Relaxed surfaces of IrAs2 (P21/c)

Miller indices refer to the conventional cell with roughly a = 6.1 Å, b = 6.1 Å, c = 6.2 Å, beta = 113.2°. A slab's termination, or an adsorbate's site, needn't be the most stable one. Unless it was free, the lattice is the bulk crystal's, which may come from another functional.

A (100) slab with CO added as an adsorbate (As16CIr8O), relaxed in RPBE with the first 14 atoms held:
26
Lattice="6.1741 0 0 0 6.2713 0 0 0 23.9357" pbc="T T F"
As 0.802 0.759 6.067
As 2.286 3.894 6.067
Ir 0.069 2.977 6.661
Ir 3.018 6.113 6.661
As 3.919 2.152 6.829
As 5.342 5.287 6.829
As 0.815 2.296 8.846
As 2.272 5.432 8.846
Ir 3.1 1.47 9.173
Ir 6.161 4.606 9.173
As 5.399 0.649 9.839
As 3.862 3.784 9.839
As 2.312 1.548 11.596
As 0.775 4.683 11.596
Ir 0.001 0.718 12.268
Ir 3.072 3.887 12.254
As 5.356 3.044 12.593
As 3.887 6.183 12.685
As 2.307 2.986 14.455
As 0.771 6.212 14.533
Ir 6.119 2.271 14.712
Ir 3.101 5.317 14.944
As 3.938 1.475 15.543
As 5.445 4.484 15.461
C 2.689 5.134 16.773
O 2.472 5.063 17.908
